Relaxed structures from a DFT study of an ordered monolayer of the carboxylic acid C13H23F3O2 (R-COOH → RCOO* + H*, R = 12,12,12-trifluorododecyl, H* on a surface anion) on bare Cu2O(111)

They can include metastable forms, forms that only their symmetry keeps from distorting, and reference structures, such as a clean host or a free molecule. Many lattices were held, and may come from another functional. Learned potentials proposed many of the starting structures, and made any amorphous part.

A slab (13 C, 16 Cu, 3 F, 23 H and 10 O atoms), relaxed in rev-vdW-DF2 with the first 12 atoms held:
65
Lattice="2.9912 -5.1809 0 2.9912 5.1809 0 0 0 48" pbc="T T F"
O 3.5 1.739 1
Cu 1.951 -2.578 1.627
Cu 3.378 0.077 1.687
Cu 2.124 2.662 1.716
O 3.496 -1.709 2.111
Cu 0.98 -0.497 2.224
O 2.842 -4.786 3.472
Cu 3.041 -1.505 3.914
Cu 1.334 1.229 4.211
Cu 4.325 1.218 4.158
Cu 2.772 3.872 4.253
O 2.842 2.11 4.836
O 2.766 -1.356 5.783
Cu 2.775 -3.075 6.543
Cu 1.283 -0.5 6.546
Cu 4.256 -0.509 6.551
Cu 2.805 2.057 6.672
O 5.76 0.365 7.256
O 2.77 2.05 8.513
Cu 1.321 -2.202 8.928
Cu 4.216 -2.195 8.905
Cu 2.77 -4.585 9.11
Cu 2.772 0.296 9.097
O 2.772 -1.418 9.791
H 2.805 -1.942 10.861
O 2.786 -4.614 10.966
O 2.852 -2.544 11.938
C 2.85 -3.828 11.968
H 1.874 -0.233 12.722
C 2.987 -4.496 13.313
H 5.372 -0.235 13.297
C 1.466 0.314 13.59
H 2.064 1.238 13.704
H 2.605 -3.827 14.1
H 3.49 -1.437 14.299
H 1.004 -1.484 14.683
C 1.595 -0.56 14.838
C 3.036 -0.94 15.176
H 3.629 -0.02 15.355
H 1.134 -0.044 15.704
H 2.04 2.416 15.872
H 2.531 -2.766 16.224
C 3.138 -1.854 16.398
C 4.57 -2.263 16.745
H 5.179 -1.354 16.925
H 2.677 -1.354 17.272
H 3.552 1.059 17.459
H 1.051 1.096 17.789
C 1.667 2 17.965
C 3.095 1.583 18.321
H 3.708 2.488 18.491
H 4.2 -2.673 18.836
H 5.1 -0.197 19.162
H 2.582 -0.239 19.373
C 3.156 0.688 19.559
C 4.581 0.332 19.983
H 5.149 1.26 20.174
H 2.647 1.194 20.399
F 3.75 3.68 20.801
H 4.08 -1.501 21.065
C 4.59 -0.538 21.243
C 2.981 4.324 21.748
H 4.057 -0.036 22.068
F 0.69 0.266 22.106
F 2.957 3.506 22.842

A slab (16 Cu and 8 O atoms), relaxed in rev-vdW-DF2 with the first 12 atoms held:
24
Lattice="2.9912 -5.1809 0 2.9912 5.1809 0 0 0 48" pbc="T T F"
O 3.5 1.739 1
Cu 1.951 -2.578 1.627
Cu 3.378 0.077 1.687
Cu 2.124 2.662 1.716
O 3.496 -1.709 2.111
Cu 0.98 -0.497 2.224
O 2.842 -4.786 3.472
Cu 3.041 -1.505 3.914
Cu 1.334 1.229 4.211
Cu 4.325 1.218 4.158
Cu 2.772 3.872 4.253
O 2.842 2.11 4.836
O 2.747 -1.399 5.763
Cu 1.248 -0.499 6.416
Cu 4.264 -0.522 6.42
Cu 2.763 -3.114 6.502
Cu 2.796 1.849 6.693
O 5.741 0.341 7.191
O 2.765 1.385 8.524
Cu 2.8 4.199 8.563
Cu 2.749 -0.415 9.016
Cu 4.253 -2.851 9.072
Cu 4.277 2.312 9.082
O 2.767 -2.074 9.768

A slab (13 C, 16 Cu, 3 F, 23 H and 10 O atoms), relaxed in rev-vdW-DF2 with the first 12 atoms held:
65
Lattice="2.9912 -5.1809 0 2.9912 5.1809 0 0 0 48" pbc="T T F"
O 3.5 1.739 1
Cu 1.951 -2.578 1.627
Cu 3.378 0.077 1.687
Cu 2.124 2.662 1.716
O 3.496 -1.709 2.111
Cu 0.98 -0.497 2.224
O 2.842 -4.786 3.472
Cu 3.041 -1.505 3.914
Cu 1.334 1.229 4.211
Cu 4.325 1.218 4.158
Cu 2.772 3.872 4.253
O 2.842 2.11 4.836
O 2.755 -1.355 5.781
Cu 1.27 -0.483 6.527
Cu 4.234 -0.492 6.547
Cu 2.753 -3.061 6.559
Cu 2.764 2.103 6.67
O 5.741 0.377 7.247
O 2.707 2.116 8.51
Cu 1.286 -2.191 8.926
Cu 2.741 0.311 8.9
Cu 2.949 -4.928 9.097
Cu 4.182 -2.188 9.097
O 2.695 -1.33 9.786
H 2.274 -1.041 10.832
O 2.917 -4.888 10.948
O 1.755 -0.671 11.926
C 0.647 -0.029 11.953
H 3.272 -2.659 12.652
C 3.131 -4.731 13.288
H 5.022 0.38 13.279
C 3.539 -3.265 13.535
H 1.647 1.978 13.652
H 0.534 -0.198 14.087
H 3.042 -0.621 14.209
H 1.744 -2.736 14.601
C 2.839 -2.693 14.767
C 3.239 -1.255 15.092
H 4.331 -1.207 15.274
H 3.04 -3.341 15.643
H 2.673 1.393 15.763
H 1.405 -0.76 16.129
C 2.497 -0.695 16.306
C 2.868 0.748 16.642
H 3.958 0.815 16.826
H 2.691 -1.338 17.186
H 2.267 3.396 17.329
H 1.025 1.228 17.674
C 2.116 1.3 17.853
C 2.48 2.744 18.198
H 3.57 2.814 18.373
H 2.316 0.655 18.731
H 4.952 0.202 19.013
H 3.637 -1.942 19.236
C 4.726 -1.918 19.426
C 5.143 -0.507 19.839
H 3.239 4.693 20.029
H 1.906 2.575 20.273
F 4.653 2.291 20.635
H 3.311 0.002 20.919
C 4.399 -0.048 21.096
C 4.83 1.308 21.587
F 3.167 -3.837 21.927
H 4.562 -0.755 21.926
F 4.128 1.708 22.687

A slab (13 C, 16 Cu, 3 F, 23 H and 10 O atoms), relaxed in rev-vdW-DF2 with the first 12 atoms held:
65
Lattice="2.9912 -5.1809 0 2.9912 5.1809 0 0 0 48" pbc="T T F"
O 3.5 1.739 1
Cu 1.951 -2.578 1.627
Cu 3.378 0.077 1.687
Cu 2.124 2.662 1.716
O 3.496 -1.709 2.111
Cu 0.98 -0.497 2.224
O 2.842 -4.786 3.472
Cu 3.041 -1.505 3.914
Cu 1.334 1.229 4.211
Cu 4.325 1.218 4.158
Cu 2.772 3.872 4.253
O 2.842 2.11 4.836
O 2.765 -1.352 5.779
Cu 1.277 -0.488 6.52
Cu 4.249 -0.495 6.537
Cu 2.766 -3.058 6.554
Cu 2.767 2.087 6.674
O 5.753 0.378 7.235
O 2.721 2.087 8.517
Cu 1.326 -2.217 8.874
Cu 2.749 0.293 8.961
Cu 2.968 -4.945 9.081
Cu 4.173 -2.222 9.073
O 2.706 -1.361 9.794
H 2.098 -1.218 10.948
O 5.878 0.125 10.937
O 1.507 -1.161 11.919
C 0.368 -0.541 11.901
H 3.801 0.429 12.404
H 2.037 3.498 13.045
C 5.502 -0.684 13.137
C 4.419 0.378 13.316
H 4.885 1.376 13.427
H 1.825 1.241 13.93
H 3.174 4.43 14.016
H 3.043 -0.914 14.359
C 3.54 0.061 14.525
C 2.481 1.121 14.816
H 2.975 2.101 14.964
H 4.176 -0.065 15.424
H 2.899 -3.202 15.486
H 1.146 -0.192 15.905
C 1.633 0.793 16.045
C 3.561 -3.338 16.364
H 4.051 -2.357 16.526
H 2.299 0.669 16.922
H 3.964 2.663 17.053
H 5.222 0.508 17.429
C 2.716 -3.689 17.587
C 1.649 -2.646 17.921
H 2.135 -1.665 18.079
H 3.381 -3.822 18.464
H 2.099 3.41 18.74
H 3.305 1.205 18.984
C 3.827 2.164 19.159
C 2.811 3.231 19.566
H 3.335 4.186 19.748
H 4.514 1.982 20.005
F 3.141 -0.968 20.355
H 1.463 1.901 20.658
C 2.045 2.822 20.828
C 4.074 -1.309 21.313
F 4.703 -0.141 21.663
H 2.742 2.62 21.658
F 3.365 -1.719 22.406

A slab (16 Cu and 8 O atoms), relaxed in rev-vdW-DF2 with the first 12 atoms held:
24
Lattice="2.9912 -5.1809 0 2.9912 5.1809 0 0 0 48" pbc="T T F"
O 3.5 1.739 1
Cu 1.951 -2.578 1.627
Cu 3.378 0.077 1.687
Cu 2.124 2.662 1.716
O 3.496 -1.709 2.111
Cu 0.98 -0.497 2.224
O 2.842 -4.786 3.472
Cu 3.041 -1.505 3.914
Cu 1.334 1.229 4.211
Cu 4.325 1.218 4.158
Cu 2.772 3.872 4.253
O 2.842 2.11 4.836
O 2.776 -1.354 5.769
Cu 1.258 -0.466 6.398
Cu 2.809 -3.074 6.497
Cu 4.281 -0.512 6.489
Cu 2.942 2.019 6.693
O 5.756 0.382 7.193
O 3.109 1.919 8.554
Cu 0.608 -0.065 8.848
Cu 4.546 -2.376 9.047
Cu 1.631 -2.319 9.097
Cu 3.059 0.138 9.098
O 3.116 -1.538 9.799

A slab (26 C, 48 Cu, 6 F, 46 H and 28 O atoms), relaxed in rev-vdW-DF2 with the first 36 atoms held:
154
Lattice="-2.9912 15.5427 0 -5.9824 0 0 0 0 48" pbc="T T F"
O -2.482 1.739 1
O -5.474 6.92 1
O -2.482 12.101 1
Cu -1.04 2.603 1.627
Cu -4.031 7.784 1.627
Cu -7.022 12.965 1.627
Cu -2.604 0.077 1.687
Cu -3.858 2.662 1.716
Cu -5.595 5.258 1.687
Cu -6.849 7.843 1.716
Cu -2.604 10.439 1.687
Cu -3.858 13.024 1.716
O -5.477 3.472 2.111
O -2.486 8.653 2.111
O -5.477 13.834 2.111
Cu -2.011 4.684 2.224
Cu -5.002 9.865 2.224
Cu -7.993 15.046 2.224
O -0.15 0.395 3.472
O -3.141 5.576 3.472
O -6.132 10.757 3.472
Cu -5.933 3.676 3.914
Cu -2.941 8.857 3.914
Cu -5.933 14.038 3.914
Cu -4.649 1.229 4.211
Cu -1.657 1.218 4.158
Cu -4.649 6.399 4.158
Cu -1.658 6.41 4.211
Cu -7.64 11.579 4.158
Cu -4.649 11.591 4.211
Cu -3.211 3.872 4.253
Cu -6.202 9.053 4.253
Cu -3.211 14.234 4.253
O -3.14 2.11 4.836
O -6.132 7.291 4.836
O -3.14 12.472 4.836
O -3.3 9.024 5.712
O -6.233 3.864 5.757
O -6.207 14.18 5.768
Cu -6.209 2.149 6.508
Cu -4.748 4.714 6.514
Cu -1.731 4.715 6.525
Cu -7.8 9.873 6.514
Cu -6.219 12.476 6.542
Cu -4.714 15.048 6.51
Cu -7.684 15.06 6.498
Cu -3.299 7.335 6.552
Cu -4.768 9.853 6.561
Cu -3.188 2.123 6.694
Cu -6.21 7.363 6.698
Cu -3.202 12.407 6.691
O -0.211 0.401 7.164
O -3.242 5.577 7.211
O -6.295 10.733 7.224
O -3.248 2.133 8.547
O -6.305 7.501 8.545
O -3.306 12.279 8.531
Cu -2.057 8.316 8.594
Cu -3.276 10.376 8.61
Cu -4.502 8.295 8.766
Cu -4.876 13.214 8.838
Cu -3.291 0.313 8.914
Cu -1.696 3.068 8.937
Cu -6.268 5.688 8.915
Cu -0.195 0.308 9.02
Cu -4.795 3.068 8.953
Cu -3.301 5.959 9.031
Cu -6.085 10.592 9.072
Cu -7.844 13.316 9.133
O -6.241 3.986 9.546
O -6.26 14.155 9.535
O -0.541 0.211 10.833
O -3.357 6.202 10.873
O -4.539 8.129 10.866
O -5.921 10.336 10.966
H -5.355 9.513 11.147
O -2.982 13.562 11.092
H -5.53 11.106 11.433
C -3.589 14.609 11.441
C -3.957 7.164 11.469
H -5.875 13.225 11.648
H -6.303 5.377 12.115
C -5.389 13.298 12.64
C -4.521 14.563 12.642
H -5.153 15.465 12.626
H -7.805 11.921 12.727
H -2.3 3.842 12.825
H -4.723 12.421 12.772
C -3.975 7.122 12.974
H -5.048 4.624 13.105
C -5.877 5.355 13.136
H -3.224 6.391 13.305
H -6.095 7.511 13.263
H -3.687 8.12 13.349
C -5.352 6.739 13.539
H -1.122 2.801 13.638
H -7.13 14.178 13.551
H -3.906 14.603 13.559
C -7.318 12.031 13.714
C -6.472 13.303 13.715
H -4.258 2.251 13.753
C -1.783 3.677 13.791
H -3.722 10.618 13.833
H -6.66 11.149 13.846
C -0.951 4.908 14.15
H -1.641 5.754 14.336
H -3.058 1.26 14.593
H -5.259 6.774 14.638
C -3.69 2.164 14.7
H -3.07 12.894 14.66
H -6.015 13.436 14.714
H -0.19 0.844 14.835
C -3.244 10.75 14.825
C -2.403 12.024 14.807
C -2.803 3.392 14.897
H -5.657 9.384 14.884
H -3.451 4.28 15.021
H -2.577 9.874 14.952
H -6.433 4.734 15.123
H -7.925 15.389 15.615
C -5.558 0.751 15.751
H -4.982 11.608 15.801
H -7.907 12.167 15.797
C -4.656 1.978 15.874
H -2.264 3.291 15.86
H -7.438 7.937 15.857
H -4.478 8.576 15.916
C -5.153 9.45 15.869
C -4.32 10.728 15.912
H -5.098 15.095 15.903
H -5.286 2.883 15.971
H -3.844 13.991 16.514
F -3.448 6.429 16.581
H -4.076 1.91 16.813
C -4.419 14.902 16.75
C -6.987 8.014 16.863
H -6.901 10.184 16.919
H -3.842 10.834 16.906
C -0.489 0.549 16.964
H -6.293 7.161 16.962
C -6.205 9.326 16.971
H -1.084 1.461 17.142
F -6.153 13.531 17.636
C -2.879 6.608 17.824
H -2.834 8.72 17.821
H -5.856 0.384 17.865
C -2.105 7.897 17.918
C -5.285 14.562 17.932
H -5.716 9.386 17.962
F -2.101 5.508 18.051
F -3.072 0.07 18.341
F -3.91 6.562 18.725
H -1.686 7.945 18.936
F -4.563 14.16 19.02

A slab (48 Cu and 24 O atoms), relaxed in rev-vdW-DF2 with the first 36 atoms held:
72
Lattice="-2.9912 15.5427 0 -5.9824 0 0 0 0 48" pbc="T T F"
O -2.482 1.739 1
O -5.474 6.92 1
O -2.482 12.101 1
Cu -1.04 2.603 1.627
Cu -4.031 7.784 1.627
Cu -7.022 12.965 1.627
Cu -2.604 0.077 1.687
Cu -3.858 2.662 1.716
Cu -5.595 5.258 1.687
Cu -6.849 7.843 1.716
Cu -2.604 10.439 1.687
Cu -3.858 13.024 1.716
O -5.477 3.472 2.111
O -2.486 8.653 2.111
O -5.477 13.833 2.111
Cu -2.011 4.684 2.224
Cu -5.002 9.865 2.224
Cu -7.993 15.045 2.224
O -0.15 0.395 3.472
O -3.141 5.576 3.472
O -6.132 10.757 3.472
Cu -5.932 3.676 3.914
Cu -2.941 8.857 3.914
Cu -5.932 14.038 3.914
Cu -4.649 1.229 4.211
Cu -1.657 1.218 4.158
Cu -4.648 6.399 4.158
Cu -1.658 6.41 4.211
Cu -7.64 11.579 4.158
Cu -4.649 11.591 4.211
Cu -3.211 3.872 4.253
Cu -6.202 9.053 4.253
Cu -3.211 14.234 4.253
O -3.14 2.11 4.836
O -6.132 7.291 4.836
O -3.14 12.472 4.836
O -6.23 3.78 5.763
O -3.244 8.964 5.762
O -6.234 14.143 5.762
Cu -4.715 4.636 6.444
Cu -1.746 4.704 6.39
Cu -7.71 9.817 6.445
Cu -4.743 9.887 6.389
Cu -4.718 14.996 6.445
Cu -7.734 15.065 6.389
Cu -6.208 2.065 6.509
Cu -3.221 7.25 6.508
Cu -6.21 12.43 6.508
Cu -3.18 1.855 6.693
Cu -6.167 7.038 6.693
Cu -3.178 12.221 6.693
O -0.261 0.336 7.192
O -3.248 5.52 7.188
O -6.244 10.701 7.191
O -3.191 1.42 8.53
O -6.181 6.609 8.531
O -3.188 11.79 8.531
Cu -2.967 4.266 8.598
Cu -5.944 9.458 8.607
Cu -2.952 14.635 8.607
Cu -4.68 2.41 9.042
Cu -6.281 4.809 9.022
Cu -1.687 7.599 9.047
Cu -3.29 9.991 9.027
Cu -4.676 12.778 9.049
Cu -6.284 15.165 9.029
Cu -1.665 2.315 9.101
Cu -4.654 7.5 9.105
Cu -7.644 12.678 9.109
O -6.179 3.147 9.765
O -3.187 8.331 9.774
O -6.176 13.507 9.78

A slab (26 C, 48 Cu, 6 F, 46 H and 28 O atoms), relaxed in rev-vdW-DF2 with the first 36 atoms held:
154
Lattice="-2.9912 15.5427 0 -5.9824 0 0 0 0 48" pbc="T T F"
O -2.482 1.739 1
O -5.474 6.92 1
O -2.482 12.101 1
Cu -1.04 2.603 1.627
Cu -4.031 7.784 1.627
Cu -7.022 12.965 1.627
Cu -2.604 0.077 1.687
Cu -3.858 2.662 1.716
Cu -5.595 5.258 1.687
Cu -6.849 7.843 1.716
Cu -2.604 10.439 1.687
Cu -3.858 13.024 1.716
O -5.477 3.472 2.111
O -2.486 8.653 2.111
O -5.477 13.834 2.111
Cu -2.011 4.684 2.224
Cu -5.002 9.865 2.224
Cu -7.993 15.046 2.224
O -0.15 0.395 3.472
O -3.141 5.576 3.472
O -6.132 10.757 3.472
Cu -5.933 3.676 3.914
Cu -2.941 8.857 3.914
Cu -5.933 14.038 3.914
Cu -4.649 1.229 4.211
Cu -1.657 1.218 4.158
Cu -4.649 6.399 4.158
Cu -1.658 6.41 4.211
Cu -7.64 11.579 4.158
Cu -4.649 11.591 4.211
Cu -3.211 3.872 4.253
Cu -6.202 9.053 4.253
Cu -3.211 14.234 4.253
O -3.14 2.11 4.836
O -6.132 7.291 4.836
O -3.14 12.472 4.836
O -3.26 9.001 5.72
O -6.245 3.862 5.758
O -6.21 14.205 5.768
Cu -6.207 2.147 6.527
Cu -1.745 4.715 6.536
Cu -3.219 7.284 6.522
Cu -7.746 9.87 6.491
Cu -4.726 9.893 6.513
Cu -6.215 12.499 6.536
Cu -7.693 15.073 6.505
Cu -4.715 15.059 6.521
Cu -4.763 4.704 6.55
Cu -3.193 2.091 6.694
Cu -6.163 7.378 6.696
Cu -3.194 12.387 6.688
O -0.216 0.397 7.207
O -6.245 10.762 7.211
O -3.257 5.551 7.269
O -6.166 7.549 8.547
O -3.283 12.278 8.526
O -3.238 2.087 8.551
Cu -4.406 8.33 8.609
Cu -1.966 8.343 8.592
Cu -3.206 10.378 8.648
Cu -6.19 5.713 8.847
Cu -4.847 13.202 8.846
Cu -3.262 0.277 8.933
Cu -4.783 3.037 8.89
Cu -1.698 3.049 8.891
Cu -0.215 0.164 9.055
Cu -3.04 6.07 9.064
Cu -6.409 10.491 9.055
Cu -7.81 13.286 9.168
O -6.228 3.982 9.412
O -6.221 14.127 9.557
O -2.365 6.662 10.694
H -4.934 5.946 10.856
O -6.478 10.219 10.929
O -3.45 15.508 10.88
O -2.644 13.393 11.113
H -4.611 8.463 11.274
H -7.027 9.41 11.294
H -6.767 11 11.447
C -2.752 7.575 11.537
C -3.295 14.399 11.524
C -5.07 6.424 11.848
H -6.121 6.752 11.876
C -4.202 7.671 11.941
H -5.745 13.402 11.853
H -6.17 3.919 12.018
O -1.944 8.425 12.003
H -4.59 12.217 12.508
C -5.101 13.174 12.725
H -3.904 4.826 12.773
C -4.036 14.279 12.842
C -4.852 5.375 12.939
H -7.579 12.039 12.91
C -6.039 4.409 13.001
H -4.236 8.109 12.95
H -4.499 15.248 13.083
H -0.974 5.011 13.16
H -1.597 2.135 13.352
H -6.387 10.925 13.646
H -3.315 14.024 13.639
H -3.426 10.63 13.806
C -6.961 11.857 13.815
H -5.154 2.624 13.872
H -4.749 5.881 13.918
C -5.981 13.022 13.967
C -5.955 3.354 14.104
H -6.543 13.961 14.137
C -1.306 2.631 14.299
H -2.088 3.388 14.499
H -5.288 9.14 14.611
H -2.267 9.546 14.556
C -2.87 10.454 14.748
H -3.176 0.689 14.83
H -5.35 12.868 14.863
C -7.912 11.636 14.992
H -5.665 3.837 15.058
H -0.638 0.766 15.187
H -2.52 12.553 15.175
H -6.988 7.442 15.268
C -1.309 1.611 15.437
H -4.09 8.082 15.361
C -4.742 8.955 15.557
F -2.918 5.709 15.726
C -2.71 1.084 15.755
C -3.868 10.17 15.872
H -7.326 11.463 15.916
H -4.508 11.057 16.044
H -3.348 1.93 16.074
H -5.856 6.463 16.218
H -0.887 2.078 16.347
C -6.545 7.324 16.274
H -7.643 14.725 16.282
H -5.102 14.683 16.491
C -5.756 8.586 16.638
C -2.718 0 16.831
H -6.455 9.43 16.794
H -3.325 10.008 16.824
C -2.417 5.753 17.003
F -1.63 4.642 17.149
C -7.116 15.062 17.193
C -1.671 7.031 17.286
H -2.416 7.844 17.296
H -4.711 0.362 17.601
H -5.239 8.431 17.604
F -3.269 13.076 17.647
H -2.217 0.381 17.741
F -3.489 5.589 17.844
H -6.571 13.034 17.783
C -7.075 13.918 18.209
H -7.246 6.942 18.306
C -8.433 13.471 18.679
H -6.509 14.212 19.108
F -3.128 14.458 19.347
F -8.352 12.403 19.533

A slab (26 C, 48 Cu, 6 F, 46 H and 28 O atoms), relaxed in rev-vdW-DF2 with the first 36 atoms held:
154
Lattice="-2.9912 15.5427 0 -5.9824 0 0 0 0 48" pbc="T T F"
O -2.482 1.739 1
O -5.474 6.92 1
O -2.482 12.101 1
Cu -1.04 2.603 1.627
Cu -4.031 7.784 1.627
Cu -7.022 12.965 1.627
Cu -2.604 0.077 1.687
Cu -3.858 2.662 1.716
Cu -5.595 5.258 1.687
Cu -6.849 7.843 1.716
Cu -2.604 10.439 1.687
Cu -3.858 13.024 1.716
O -5.477 3.472 2.111
O -2.486 8.653 2.111
O -5.477 13.834 2.111
Cu -2.011 4.684 2.224
Cu -5.002 9.865 2.224
Cu -7.993 15.046 2.224
O -0.15 0.395 3.472
O -3.141 5.576 3.472
O -6.132 10.757 3.472
Cu -5.933 3.676 3.914
Cu -2.941 8.857 3.914
Cu -5.933 14.038 3.914
Cu -4.649 1.229 4.211
Cu -1.657 1.218 4.158
Cu -4.649 6.399 4.158
Cu -1.658 6.41 4.211
Cu -7.64 11.579 4.158
Cu -4.649 11.591 4.211
Cu -3.211 3.872 4.253
Cu -6.202 9.053 4.253
Cu -3.211 14.234 4.253
O -3.14 2.11 4.836
O -6.132 7.291 4.836
O -3.14 12.472 4.836
O -6.233 3.85 5.771
O -3.197 8.984 5.778
O -6.252 14.215 5.771
Cu -7.667 9.864 6.431
Cu -4.745 4.698 6.543
Cu -3.225 7.275 6.532
Cu -4.687 9.843 6.481
Cu -6.227 12.49 6.48
Cu -7.743 15.077 6.499
Cu -4.765 15.07 6.533
Cu -6.223 2.143 6.557
Cu -1.732 4.706 6.555
Cu -3.173 2.13 6.687
Cu -6.239 7.277 6.675
Cu -3.33 12.371 6.675
O -6.167 10.745 7.137
O -0.265 0.385 7.233
O -3.248 5.568 7.274
O -3.187 2.125 8.538
O -6.372 7.339 8.516
O -3.514 12.303 8.531
Cu -3.32 0.31 8.878
Cu -6.913 10.677 8.885
Cu -7.877 13.151 8.884
Cu -4.752 3.018 9.009
Cu -1.627 3.021 9.008
Cu -6.261 5.537 9.009
Cu -4.837 8.211 9.042
Cu -5.054 13.22 9.003
Cu -0.142 0.243 9.083
Cu -3.31 5.72 9.133
Cu -1.896 8.272 9.051
Cu -3.385 10.603 9.235
O -6.503 14.163 9.636
O -6.18 3.875 9.744
O -3.391 8.915 9.945
H -7.01 14.332 10.841
O -3.314 15.475 10.91
O -3.186 5.635 10.996
H -3.311 8.147 11.194
H -4.859 13.182 11.768
O -7.538 14.349 11.838
C -8.75 14.816 11.84
C -3.045 6.329 12.031
O -3.168 7.633 12.105
H -6.662 11.583 12.619
H -3.594 12.301 12.655
C -4.338 13.115 12.743
H -5.244 4.264 12.765
C -3.618 14.453 13.02
H -2.171 4.728 13.108
H -4.366 15.245 13.172
C -2.717 5.658 13.332
H -1.17 2.587 13.594
H -4.094 3.25 13.647
H -2.574 10.016 13.636
H -5.494 10.651 13.577
C -6.166 11.531 13.608
C -4.774 4.117 13.756
C -5.355 12.806 13.837
H -2.058 6.336 13.898
H -6.052 13.659 13.917
H -2.991 14.361 13.921
C -3.969 5.347 14.179
H -4.623 6.237 14.199
H -5.976 1.668 14.543
H -3.036 1.024 14.571
C -0.674 2.542 14.584
C -2.063 10.073 14.616
H -7.376 9.191 14.656
C -7.216 11.352 14.704
H -7.898 12.225 14.682
C -5.833 3.808 14.819
H -4.471 8.628 14.783
H -4.836 12.731 14.812
H -6.516 4.673 14.914
H -3.628 5.198 15.217
H -1.838 0.178 15.562
C -2.527 1.046 15.556
H -7.865 15.104 15.56
C -1.716 2.334 15.687
H -2.405 3.199 15.703
C -3.931 8.714 15.746
C -3.093 9.99 15.744
H -3.768 10.865 15.684
H -6.713 11.389 15.692
H -5.333 3.723 15.804
H -3.264 7.834 15.801
H -6.279 7.24 15.993
H -3.721 13.621 16.496
H -6.63 14.254 16.497
C -7.336 15.104 16.534
C -3.562 0.866 16.668
H -4.264 1.722 16.662
H -1.207 2.344 16.671
H -2.572 10.084 16.718
H -5.608 9.541 16.834
C -4.929 8.67 16.905
C -5.75 7.381 16.953
F -2.237 5.809 17.057
H -5.077 6.515 17.076
H -8.426 12.712 17.333
C -3.135 13.565 17.43
H -3.054 0.89 17.65
H -0.078 0.17 17.717
C -8.344 14.866 17.659
H -4.385 8.789 17.862
H -7.496 8.223 17.955
C -6.769 7.406 18.094
C -1.575 6.13 18.223
F -4.832 12.089 18.219
F -6.774 5.052 18.527
C -4.103 13.216 18.529
H -7.815 14.821 18.626
F -5.017 14.212 18.762
H -6.27 7.571 19.063
F -2.535 6.215 19.195
F -3.482 12.966 19.718

A slab (48 Cu and 24 O atoms), relaxed in rev-vdW-DF2 with the first 36 atoms held:
72
Lattice="-2.9912 15.5427 0 -5.9824 0 0 0 0 48" pbc="T T F"
O -2.482 1.739 1
O -5.474 6.92 1
O -2.482 12.101 1
Cu -1.04 2.603 1.627
Cu -4.031 7.784 1.627
Cu -7.022 12.965 1.627
Cu -2.604 0.077 1.687
Cu -3.858 2.662 1.716
Cu -5.595 5.258 1.687
Cu -6.849 7.843 1.716
Cu -2.604 10.439 1.687
Cu -3.858 13.024 1.716
O -5.477 3.472 2.111
O -2.486 8.653 2.111
O -5.477 13.834 2.111
Cu -2.011 4.684 2.224
Cu -5.002 9.865 2.224
Cu -7.993 15.046 2.224
O -0.15 0.395 3.472
O -3.141 5.576 3.472
O -6.132 10.757 3.472
Cu -5.933 3.676 3.914
Cu -2.941 8.857 3.914
Cu -5.933 14.038 3.914
Cu -4.649 1.229 4.211
Cu -1.657 1.218 4.158
Cu -4.649 6.399 4.158
Cu -1.658 6.41 4.211
Cu -7.64 11.579 4.158
Cu -4.649 11.591 4.211
Cu -3.211 3.872 4.253
Cu -6.202 9.053 4.253
Cu -3.211 14.234 4.253
O -3.14 2.11 4.836
O -6.132 7.291 4.836
O -3.14 12.472 4.836
O -6.345 14.221 5.739
O -6.143 3.846 5.774
O -3.257 9.032 5.758
Cu -6.248 2.086 6.402
Cu -3.176 7.27 6.383
Cu -7.725 9.894 6.433
Cu -6.235 12.462 6.369
Cu -4.63 4.697 6.465
Cu -1.621 4.733 6.51
Cu -4.729 9.909 6.496
Cu -7.847 15.071 6.453
Cu -4.88 15.101 6.48
Cu -3.092 2.226 6.701
Cu -6.317 7.421 6.693
Cu -3.419 12.58 6.69
O -0.375 0.369 7.174
O -3.138 5.56 7.178
O -6.239 10.753 7.169
O -6.58 7.614 8.547
O -3.843 12.811 8.519
O -2.994 2.381 8.571
Cu -7.217 11.61 8.566
Cu -3.804 6.459 8.721
Cu -5.84 1.244 8.794
Cu -1.402 3.229 9.046
Cu -6.227 5.847 9.028
Cu -2.185 8.464 9.045
Cu -3.632 11.038 9.038
Cu -5.476 13.584 8.998
Cu -3.444 0.641 9.068
Cu -4.538 3.306 9.082
Cu -5.035 8.497 9.101
Cu -8.297 13.711 9.092
O -5.991 4.188 9.735
O -3.59 9.374 9.77
O -6.832 14.547 9.761
